Relaxed structures from a DFT study of the Frank partial of vacancy type in AlSb (F-43m)

They can include metastable forms and reference structures, such as a clean host or a free molecule. Learned potentials proposed many of the starting structures, and made any amorphous part.

A clean dipole's atoms and cell (156 Al and 156 Sb atoms), relaxed in r2SCAN:
312
Lattice="23.9786 -23.0842 -1.9516 21.6432 23.0842 2.3072 0 0 8.7394" pbc="T T T"
Sb 9.794 -4.508 0.04
Al 4.769 -3.185 0.035
Al 9.81 -7.242 0.084
Al 29.801 -1.267 0.127
Sb 22.395 -19.95 0.242
Al 24.974 -19.068 0.236
Sb 25.024 -16.38 0.233
Sb 17.29 -16.266 0.211
Al 19.875 -15.491 0.225
Al 27.572 -15.444 0.238
Sb 19.93 -12.81 0.221
Sb 27.617 -12.75 0.239
Al 22.488 -11.981 0.23
Al 30.112 -11.679 0.249
Al 14.885 -11.498 0.201
Sb 22.516 -9.316 0.23
Sb 30.173 -8.986 0.246
Sb 14.868 -8.824 0.228
Al 25.046 -8.437 0.233
Al 17.474 -8.266 0.219
Sb 25.035 -5.786 0.219
Sb 17.5 -5.63 0.231
Sb 32.696 -5.064 0.236
Al 27.529 -4.856 0.22
Al 20.037 -4.846 0.223
Sb 20.017 -2.201 0.2
Sb 27.376 -2.237 0.162
Al 22.504 -1.334 0.177
Al 32.611 -7.753 0.276
Al 12.42 -4.232 0.312
Al 15.484 -1.243 0.318
Sb 37.593 -7.969 0.364
Sb 40.101 -4.133 0.397
Al 35.032 -3.597 0.41
Al 42.643 -3.169 0.395
Sb 42.661 -0.462 0.409
Al 40.117 0.443 0.455
Sb 35.114 -0.802 0.579
Sb 12.914 -1.603 0.668
Al 32.892 0.208 1.802
Sb 11.827 0.758 1.913
Sb 8.532 -0.631 2.019
Sb 6.027 -4.17 2.229
Al 8.611 -3.396 2.206
Sb 0.905 -0.449 2.188
Al 6.051 0.408 2.164
Al 28.551 2.195 2.232
Sb 6.184 3.16 2.199
Al 8.696 4.264 2.232
Sb 8.694 7.02 2.224
Sb 11.021 -8.313 2.29
Sb 31.192 -1.826 2.32
Al 26.169 -1.352 2.332
Sb 26.112 1.284 2.278
Al 14.127 2.003 2.283
Sb 13.725 4.566 2.251
Sb 28.679 4.794 2.306
Sb 21.24 4.899 2.319
Al 31.293 5.235 2.267
Al 16.197 5.603 2.294
Al 23.738 5.767 2.314
Sb 31.334 7.884 2.332
Sb 16.151 8.244 2.292
Al 11.056 8.41 2.268
Sb 23.726 8.417 2.321
Al 18.651 9.24 2.309
Al 26.264 9.219 2.329
Sb 11.145 11.113 2.256
Sb 18.658 11.904 2.316
Sb 26.276 11.87 2.344
Al 13.551 12.399 2.298
Al 21.191 12.827 2.328
Sb 21.223 15.501 2.337
Al 16.089 16.24 2.328
Al 23.782 16.368 2.345
Sb 23.833 19.049 2.343
Sb 26.274 -19.942 2.423
Al 21.089 -19.068 2.427
Sb 21.162 -16.382 2.413
Sb 28.866 -16.305 2.423
Al 23.73 -15.518 2.419
Al 16.103 -15.202 2.39
Al 31.351 -15.195 2.428
Sb 23.779 -12.839 2.417
Sb 16.109 -12.512 2.387
Sb 31.407 -12.483 2.438
Al 18.695 -11.853 2.4
Al 26.32 -11.92 2.426
Sb 18.713 -9.196 2.404
Sb 26.353 -9.245 2.421
Al 21.262 -8.411 2.409
Al 28.857 -8.23 2.433
Al 13.636 -7.826 2.416
Sb 21.268 -5.758 2.404
Sb 28.874 -5.568 2.412
Al 23.783 -4.901 2.397
Al 16.287 -4.75 2.433
Al 31.336 -4.448 2.411
Sb 23.703 -2.252 2.356
Al 18.945 -1.29 2.445
Sb 18.953 1.342 2.386
Al 21.389 2.253 2.35
Sb 33.933 11.012 2.441
Al 28.866 12.523 2.363
Sb 28.863 15.207 2.369
Al 33.816 -11.202 2.474
Sb 33.906 -8.506 2.468
Al 36.283 -7.162 2.546
Sb 13.648 -5.157 2.518
Sb 16.48 -2.156 2.544
Sb 36.235 3.238 2.504
Al 38.832 4.088 2.538
Al 33.961 8.306 2.453
Sb 36.335 -4.418 2.587
Al 38.803 -3.25 2.583
Al 43.975 0.435 2.579
Sb 38.833 -0.503 2.656
Al 36.281 0.39 2.732
Al 10.104 0.288 4.045
Al 32.276 1.644 3.973
Sb 4.728 -0.481 4.343
Sb 9.757 -4.547 4.432
Al 4.766 -3.197 4.412
Al 2.197 0.438 4.375
Sb 29.691 1.337 4.418
Sb 10.069 3.324 4.374
Al 4.859 4.066 4.365
Sb 32.487 4.234 4.446
Al 9.785 -7.264 4.462
Sb 27.353 -2.233 4.523
Al 29.779 -1.261 4.492
Sb 15.29 1.333 4.536
Sb 22.558 1.315 4.516
Al 17.728 2.242 4.532
Al 25 2.217 4.479
Sb 17.5 4.853 4.492
Sb 24.962 4.86 4.496
Al 12.306 4.95 4.452
Al 27.472 5.68 4.496
Al 19.989 5.774 4.5
Sb 12.366 7.665 4.457
Sb 27.501 8.309 4.513
Sb 19.945 8.421 4.497
Al 14.797 8.918 4.481
Al 30.104 8.864 4.518
Al 22.468 9.302 4.505
Sb 14.855 11.613 4.485
Sb 22.472 11.961 4.514
Al 17.343 12.703 4.501
Al 25.024 12.788 4.527
Sb 17.388 15.396 4.513
Sb 25.051 15.458 4.532
Al 27.632 16.211 4.549
Al 19.924 16.354 4.522
Sb 19.968 19.04 4.531
Al 22.534 19.937 4.526
Sb 22.397 -19.95 4.616
Al 24.977 -19.068 4.614
Sb 25.026 -16.381 4.607
Sb 17.29 -16.266 4.58
Al 19.874 -15.489 4.592
Al 27.577 -15.45 4.613
Sb 19.927 -12.806 4.588
Sb 27.62 -12.755 4.613
Al 22.485 -11.978 4.598
Al 30.118 -11.688 4.632
Al 14.885 -11.5 4.569
Sb 22.511 -9.311 4.596
Sb 30.178 -8.994 4.623
Sb 14.875 -8.827 4.595
Al 25.041 -8.433 4.6
Al 17.485 -8.283 4.598
Sb 25.029 -5.781 4.586
Sb 17.514 -5.652 4.611
Sb 32.703 -5.071 4.611
Al 20.05 -4.858 4.595
Al 27.523 -4.851 4.587
Sb 20.114 -2.216 4.61
Al 22.577 -1.335 4.566
Al 15.039 -1.235 4.572
Sb 30.096 11.528 4.551
Al 32.703 12.067 4.611
Sb 37.591 -7.96 4.731
Al 32.615 -7.76 4.652
Al 12.376 -4.168 4.712
Sb 40.142 3.165 4.731
Al 35.124 4.48 4.654
Sb 35.174 7.218 4.654
Sb 40.101 -4.129 4.766
Al 35.04 -3.602 4.782
Al 42.644 -3.166 4.764
Sb 12.365 -1.491 4.771
Sb 42.666 -0.459 4.775
Al 40.117 0.442 4.822
Sb 35.132 -0.812 4.954
Al 32.901 0.203 6.137
Sb 8.632 -0.474 6.395
Al 6.09 0.437 6.473
Sb 6.17 3.184 6.54
Al 8.666 4.313 6.483
Sb 6.063 -4.133 6.604
Al 8.644 -3.292 6.578
Sb 0.897 -0.45 6.571
Al 28.56 2.192 6.618
Al 31.294 5.237 6.641
Sb 8.683 7.058 6.551
Al 11.046 8.438 6.612
Sb 11.139 11.134 6.614
Sb 11.02 -8.325 6.656
Sb 16.342 -2.113 6.727
Sb 31.188 -1.819 6.675
Al 26.188 -1.353 6.72
Al 18.849 -1.292 6.736
Sb 18.939 1.342 6.688
Sb 26.12 1.284 6.669
Al 21.379 2.247 6.678
Sb 13.688 4.412 6.667
Sb 28.681 4.793 6.681
Sb 21.241 4.893 6.68
Al 16.152 5.535 6.679
Al 23.738 5.763 6.679
Sb 31.334 7.887 6.704
Sb 16.134 8.192 6.669
Sb 23.723 8.413 6.688
Al 18.634 9.215 6.682
Al 26.26 9.213 6.697
Sb 18.65 11.886 6.686
Sb 26.268 11.862 6.713
Al 13.549 12.41 6.663
Al 28.857 12.509 6.734
Al 21.185 12.817 6.699
Sb 28.844 15.188 6.74
Sb 21.22 15.492 6.708
Al 16.088 16.244 6.697
Al 23.779 16.362 6.717
Sb 23.83 19.042 6.714
Sb 26.295 -19.942 6.796
Al 21.085 -19.066 6.796
Sb 21.159 -16.38 6.781
Sb 28.878 -16.311 6.799
Al 23.726 -15.516 6.787
Al 16.105 -15.201 6.76
Sb 23.776 -12.837 6.784
Sb 16.11 -12.51 6.758
Sb 31.42 -12.512 6.817
Al 18.697 -11.858 6.775
Al 26.316 -11.916 6.792
Sb 18.719 -9.203 6.783
Sb 26.35 -9.242 6.787
Sb 33.911 -8.517 6.844
Al 21.266 -8.414 6.785
Al 28.851 -8.222 6.797
Al 13.634 -7.84 6.779
Sb 21.271 -5.761 6.784
Sb 28.871 -5.561 6.776
Sb 13.658 -5.172 6.85
Al 23.786 -4.904 6.773
Al 16.285 -4.722 6.783
Al 31.332 -4.439 6.774
Sb 23.728 -2.255 6.757
Al 14.104 1.825 6.821
Al 33.962 8.307 6.822
Sb 33.933 11.013 6.809
Al 33.822 -11.217 6.853
Al 36.285 -7.167 6.92
Sb 36.235 3.237 6.872
Al 38.832 4.088 6.906
Sb 36.337 -4.421 6.962
Al 38.804 -3.25 6.955
Sb 38.839 -0.503 7.028
Al 43.969 0.435 6.956
Al 36.287 0.39 7.101
Sb 12.167 -0.035 7.21
Al 32.31 1.639 8.316
Al 9.865 0.695 8.607
Sb 4.782 -0.464 8.691
Al 2.231 0.438 8.737
Sb 9.918 3.511 8.7
Al 4.889 4.061 8.747
Sb 29.727 1.332 8.796
Al 24.952 2.211 8.845
Sb 32.493 4.229 8.817
Al 12.268 5.001 8.809
Sb 12.34 7.7 8.806
Al 7.397 7.848 8.765
Al 14.788 8.924 8.843
Sb 14.851 11.618 8.849
Sb 15.545 1.341 8.942
Sb 22.499 1.318 8.882
Al 17.922 2.298 8.908
Sb 17.544 4.887 8.859
Sb 24.949 4.855 8.866
Al 27.462 5.676 8.865
Al 20.023 5.802 8.866
Sb 27.494 8.305 8.883
Sb 19.964 8.443 8.866
Al 30.099 8.86 8.89
Al 22.484 9.318 8.874
Sb 30.093 11.524 8.921
Sb 22.484 11.976 8.884
Al 17.341 12.702 8.868
Al 25.036 12.804 8.897
Sb 17.386 15.395 8.881
Sb 25.068 15.476 8.903
Al 27.653 16.237 8.919
Al 19.922 16.353 8.891
Sb 19.965 19.038 8.899
Al 22.53 19.936 8.896
Al 35.128 4.482 9.024
Sb 35.175 7.22 9.024
Al 32.702 12.058 8.982
Sb 40.139 3.166 9.101

The stacking fault alone (6 Al and 6 Sb atoms), relaxed in r2SCAN:
12
Lattice="3.7843 0 2.1849 -1.2614 21.4402 2.1849 0 0 4.3697" pbc="T T T"
Al 1.892 7.598 2.185
Al -0.631 14.733 2.185
Sb -0.631 17.407 2.185
Al 0.63 0.451 4.37
Sb 0.63 3.138 4.37
Al 3.153 4.032 4.37
Sb 3.153 6.706 4.37
Al 0.63 11.165 4.37
Sb 0.63 13.841 4.37
Sb 1.892 10.273 6.555
Al 1.892 18.305 6.555
Sb 1.892 20.991 6.555

A clean dipole's atoms and cell (154 Al and 154 Sb atoms), relaxed in r2SCAN:
308
Lattice="23.0752 -23.1453 -2.013 22.0737 23.1453 2.0879 0 0 8.7394" pbc="T T T"
Al 11.113 -4.011 -0.031
Sb 26.11 -2.332 0.034
Al 13.792 -0.868 -0.026
Sb 20.755 -19.943 0.14
Sb 23.464 -16.446 0.128
Al 26.032 -15.602 0.126
Al 18.426 -15.323 0.115
Sb 26.073 -12.921 0.109
Sb 18.468 -12.648 0.099
Al 28.604 -12.006 0.1
Al 21.027 -11.916 0.104
Al 13.47 -11.332 0.105
Sb 21.047 -9.251 0.092
Sb 28.63 -9.325 0.095
Sb 13.485 -8.658 0.113
Al 23.584 -8.462 0.09
Al 31.066 -8.179 0.092
Al 16.06 -8.016 0.117
Sb 35.966 -7.959 0.142
Al 8.488 -7.257 0.071
Al 38.399 -6.717 0.118
Sb 23.567 -5.802 0.077
Sb 31.072 -5.548 0.073
Sb 16.083 -5.354 0.139
Al 26.076 -4.98 0.072
Al 18.648 -4.694 0.11
Sb 8.532 -4.566 0.054
Sb 38.433 -3.975 0.105
Al 3.628 -3.236 0.054
Al 41.027 -3.058 0.105
Sb 18.703 -2.051 0.143
Al 28.593 -1.457 0.078
Al 21.226 -1.261 0.099
Sb 3.857 -0.533 0.063
Sb 41.186 -0.349 0.067
Al 23.351 -19.128 0.153
Al 33.194 -3.872 0.167
Al 32.204 -1.842 1.393
Al 10.501 8.035 1.989
Sb 10.574 10.805 2.025
Sb 8.123 6.677 2.091
Sb 15.326 8.298 2.141
Sb 17.848 12.01 2.148
Al 12.804 12.444 2.131
Sb 27.996 15.215 2.149
Sb 20.439 15.586 2.14
Al 23.002 16.418 2.144
Sb 23.111 19.1 2.132
Al 32.332 -11.552 2.195
Sb 32.434 -8.849 2.247
Sb 4.872 -4.198 2.239
Al 24.945 -1.399 2.227
Sb 37.322 -0.292 2.245
Al 5.271 0.328 2.224
Al 42.56 0.508 2.245
Sb 32.721 0.627 2.163
Sb 25.1 1.245 2.218
Al 27.624 2.044 2.198
Sb 5.494 3.045 2.185
Sb 35.266 3.82 2.213
Al 8.113 3.903 2.208
Al 37.839 4.436 2.219
Sb 27.718 4.675 2.193
Al 30.309 5.239 2.169
Al 22.764 5.752 2.217
Sb 37.933 7.123 2.195
Sb 30.361 7.903 2.162
Sb 22.829 8.412 2.174
Al 32.941 8.531 2.161
Al 25.365 9.187 2.175
Al 17.802 9.332 2.167
Sb 32.959 11.204 2.165
Sb 25.397 11.85 2.159
Al 27.965 12.536 2.158
Al 20.381 12.907 2.153
Sb 24.651 -20.028 2.338
Al 19.486 -19.021 2.323
Sb 27.342 -16.487 2.3
Sb 19.621 -16.325 2.307
Al 29.908 -15.573 2.282
Al 22.193 -15.543 2.31
Sb 22.246 -12.865 2.296
Sb 29.927 -12.845 2.27
Sb 14.687 -12.34 2.278
Al 24.794 -12.05 2.293
Al 17.259 -11.679 2.285
Sb 24.806 -9.384 2.283
Sb 17.284 -9.019 2.276
Al 27.326 -8.527 2.277
Sb 9.695 -8.26 2.258
Al 19.841 -8.309 2.282
Al 12.262 -7.595 2.267
Al 34.664 -7.202 2.329
Sb 27.265 -5.883 2.266
Sb 19.859 -5.656 2.275
Sb 12.272 -4.888 2.257
Al 22.381 -4.867 2.266
Al 29.718 -4.935 2.252
Sb 34.695 -4.429 2.349
Al 14.859 -4.318 2.3
Al 7.469 -3.458 2.263
Al 37.143 -3.081 2.303
Sb 29.771 -2.326 2.28
Sb 22.439 -2.214 2.256
Sb 14.798 -1.642 2.347
Al 17.427 -1.089 2.284
Sb 7.816 -0.725 2.278
Sb 17.5 1.534 2.333
Al 20.062 2.304 2.27
Sb 20.238 4.951 2.252
Al 15.223 5.631 2.26
Sb 13.22 3.889 2.541
Al 35.205 1.245 3.034
Sb 11.752 7.492 4.224
Al 31.399 1.59 4.331
Sb 31.526 4.256 4.34
Sb 19.106 8.52 4.346
Al 29.156 8.886 4.35
Al 14.028 9.017 4.319
Sb 29.18 11.558 4.345
Sb 14.102 11.715 4.32
Sb 21.645 12.022 4.338
Al 24.192 12.819 4.34
Al 16.562 12.858 4.324
Sb 24.253 15.496 4.329
Sb 16.616 15.562 4.316
Al 26.826 16.246 4.334
Al 19.163 16.48 4.319
Sb 19.24 19.169 4.302
Al 21.833 20.019 4.308
Sb 22.018 22.712 4.281
Al 13.468 -11.337 4.448
Sb 13.484 -8.665 4.422
Al 31.094 -8.224 4.447
Al 16.065 -8.044 4.444
Al 8.498 -7.261 4.445
Sb 31.083 -5.584 4.428
Sb 16.1 -5.391 4.42
Al 18.656 -4.699 4.447
Al 3.623 -3.231 4.412
Sb 26.095 -2.334 4.423
Sb 18.705 -2.057 4.419
Al 21.23 -1.267 4.421
Sb 3.838 -0.526 4.375
Al 1.306 0.428 4.365
Al 38.731 0.548 4.427
Sb 28.786 1.151 4.405
Sb 21.361 1.38 4.408
Al 23.89 2.175 4.397
Sb 9.427 3.055 4.434
Sb 38.981 3.311 4.396
Al 4.183 3.962 4.362
Sb 23.982 4.826 4.393
Al 34.107 4.917 4.367
Al 26.514 5.597 4.38
Al 19.037 5.872 4.44
Sb 34.133 7.572 4.363
Al 36.729 8.133 4.376
Sb 26.578 8.247 4.361
Al 21.623 9.355 4.352
Al 31.757 12.201 4.353
Sb 20.761 -19.945 4.511
Al 23.357 -19.131 4.52
Sb 23.472 -16.449 4.493
Al 26.043 -15.61 4.486
Al 18.422 -15.319 4.489
Sb 26.084 -12.927 4.471
Sb 18.463 -12.643 4.481
Al 28.619 -12.013 4.457
Al 21.023 -11.915 4.481
Sb 21.043 -9.25 4.475
Sb 28.64 -9.334 4.456
Al 23.579 -8.461 4.469
Sb 35.961 -7.946 4.517
Al 38.403 -6.725 4.49
Sb 23.559 -5.801 4.462
Al 26.068 -4.98 4.453
Sb 8.555 -4.573 4.451
Al 11.131 -3.983 4.536
Sb 38.447 -3.99 4.484
Al 33.194 -3.894 4.513
Al 41.044 -3.073 4.48
Al 28.572 -1.451 4.465
Sb 41.264 -0.37 4.45
Al 9.086 0.228 4.532
Sb 16.542 5.008 4.481
Al 16.326 2.391 4.597
Al 11.746 4.733 4.563
Al 13.806 -0.61 4.671
Sb 11.261 -1.344 5.171
Sb 13.746 2.011 5.222
Al 32.179 -1.823 5.65
Al 35.189 1.257 5.667
Al 10.406 8.273 6.356
Sb 10.502 10.966 6.442
Sb 32.713 0.615 6.481
Sb 35.263 3.818 6.525
Al 30.303 5.236 6.518
Sb 8.117 6.727 6.509
Sb 30.36 7.9 6.535
Sb 15.414 8.417 6.499
Sb 22.826 8.423 6.545
Al 25.364 9.194 6.542
Al 17.882 9.391 6.526
Sb 32.956 11.202 6.547
Sb 25.399 11.855 6.528
Sb 17.87 12.055 6.512
Al 12.802 12.469 6.498
Al 27.967 12.541 6.528
Al 20.399 12.93 6.519
Sb 28.002 15.22 6.522
Sb 20.445 15.605 6.507
Al 23.007 16.427 6.51
Sb 23.108 19.107 6.495
Sb 14.67 -12.322 6.649
Al 32.3 -11.511 6.636
Sb 24.815 -9.39 6.648
Al 27.335 -8.535 6.641
Sb 9.692 -8.273 6.632
Al 12.293 -7.745 6.633
Sb 27.278 -5.89 6.631
Sb 12.365 -5.104 6.623
Al 22.358 -4.855 6.641
Al 29.733 -4.947 6.608
Al 14.941 -4.488 6.632
Sb 4.832 -4.215 6.603
Al 7.407 -3.456 6.607
Sb 29.792 -2.339 6.634
Sb 22.387 -2.198 6.631
Sb 15.088 -1.871 6.635
Al 24.906 -1.394 6.603
Sb 7.557 -0.704 6.577
Sb 37.28 -0.274 6.589
Al 5.109 0.365 6.584
Al 42.589 0.504 6.641
Sb 25.061 1.25 6.607
Al 27.597 2.043 6.6
Al 20.222 2.304 6.62
Sb 5.47 3.068 6.569
Al 8.096 3.942 6.586
Al 37.836 4.435 6.563
Sb 27.709 4.673 6.57
Sb 20.276 4.953 6.602
Al 22.787 5.765 6.578
Sb 37.93 7.123 6.565
Al 32.939 8.529 6.562
Sb 24.645 -20.029 6.715
Al 19.486 -19.02 6.689
Sb 27.321 -16.484 6.684
Sb 19.626 -16.326 6.672
Al 22.199 -15.545 6.676
Al 29.87 -15.548 6.663
Sb 22.254 -12.869 6.662
Sb 29.908 -12.825 6.656
Al 24.803 -12.055 6.656
Al 17.244 -11.657 6.661
Sb 17.258 -8.985 6.657
Sb 32.42 -8.819 6.658
Al 19.822 -8.293 6.654
Al 34.656 -7.187 6.708
Sb 19.83 -5.635 6.651
Sb 34.674 -4.406 6.723
Al 37.128 -3.068 6.652
Al 17.614 -1.137 6.652
Sb 17.733 1.485 6.652
Al 15.305 5.797 6.687
Sb 12.691 5.129 7.099
Sb 11.22 -1.382 8.091
Sb 13.939 1.667 8.141
Sb 11.887 7.597 8.439
Al 8.983 0.111 8.708
Al 31.493 1.613 8.703
Al 4.169 3.964 8.745
Sb 31.508 4.268 8.707
Al 34.102 4.801 8.736
Sb 34.151 7.491 8.734
Al 36.727 8.138 8.747
Sb 26.57 8.248 8.729
Sb 19.091 8.511 8.73
Al 29.147 8.878 8.718
Al 14.117 9.118 8.67
Al 21.612 9.35 8.731
Sb 29.171 11.548 8.714
Sb 14.131 11.781 8.685
Sb 21.637 12.016 8.709
Al 31.742 12.2 8.725
Al 24.185 12.811 8.712
Al 16.592 12.885 8.698
Sb 24.241 15.486 8.698
Sb 16.63 15.58 8.691
Al 26.811 16.234 8.703
Al 19.176 16.491 8.694
Sb 19.254 19.178 8.684
Al 21.849 20.025 8.683
Sb 22.06 22.717 8.666
Al 1.325 0.425 8.774
Al 38.639 0.624 8.778
Sb 28.86 1.141 8.763
Sb 21.336 1.387 8.846
Al 23.864 2.178 8.8
Al 16.428 2.366 8.781
Sb 9.362 2.832 8.769
Sb 38.967 3.351 8.764
Sb 23.972 4.828 8.771
Sb 16.591 4.978 8.83
Al 26.505 5.601 8.754
Al 19.073 5.86 8.786
Al 12.048 3.369 8.984
